HfIn6 (Fm-3m)

HfIn6 was derived from ZrIn6 (Fm-3m; itself a constructed crystal) by replacing Zr by Hf.

Method
The geometry is from r2SCAN (our DFT code, 500 eV cutoff) under symmetry constraints. Values from the hybrid HSE06 (our DFT code) and PBEsol (our DFT code) follow a separate relaxation.

Computing times, on virtual CPUs of a shared Intel Xeon server
Method | k-points | One run
r2SCAN (our DFT code) | 7×7×7 | 60 s on 1 CPU
PBEsol (our DFT code) | 7×7×7 | 36 s on 1 CPU
rMS-RPBEl (VASP) | 7×7×7 | not given
r2SCAN+D3(BJ)-ATM (our DFT code) | 7×7×7 | 37 s on 1 CPU
HSE06 (our DFT code) | 6×6×6 | 65 s on 6 CPUs
One run is the wall time to compute the 7-atom cell from scratch, at fixed geometry with those k-points, plus any analysis of its bands, orbitals and charges, which differs between methods.

The resistivity is only the part that phonons cause in a perfect, ordered crystal, by the Boltzmann equation with harmonic phonons and no thermal expansion. In tests, half of 74 compounds measured 1.1 to 2 times r2SCAN's value, or 1.2 to 2.1 times PBEsol's, in part from their defects. A quarter measured more, carbides often several times as much, and a few about a third less than was computed. Spin-orbit coupling is left out, and can matter with Hf: in tests with Ta, W, Re, Ir and Pt, leaving it out put the resistivity 4 to 36% low. HSE06 tends to make a metal's bands too wide and its moments too large, so a GGA is often nearer to measurement.

Structure
data_HfIn6
_symmetry_space_group_name_H-M 'Fm-3m'
_symmetry_Int_Tables_number 225
_cell_length_a 8.881
_cell_length_b 8.881
_cell_length_c 8.881
_cell_angle_alpha 90
_cell_angle_beta 90
_cell_angle_gamma 90
loop_
_atom_site_label
_atom_site_fract_x
_atom_site_fract_y
_atom_site_fract_z
Hf1 0 0 0
In1 0 0.25 0.25

Properties
Formation energy (eV/atom): r2SCAN gives −0.089, HSE06 gives −0.064, PBEsol gives −0.052
Volume per atom (Å³): r2SCAN gives 25.01, HSE06 gives 24.98, PBEsol gives 24.48
Resistivity from phonons at 300 K (mean over directions), in μΩ cm: r2SCAN gives 29.9, PBEsol gives 26.6
Bulk modulus (GPa): HSE06 gives 59, PBEsol gives 61

It has no band gap in r2SCAN, and the states at the Fermi level are mainly In p, Hf d and In s. It has none in HSE06 either.

Stability
At 0 K, r2SCAN finds no imaginary vibration in a supercell of 56 atoms.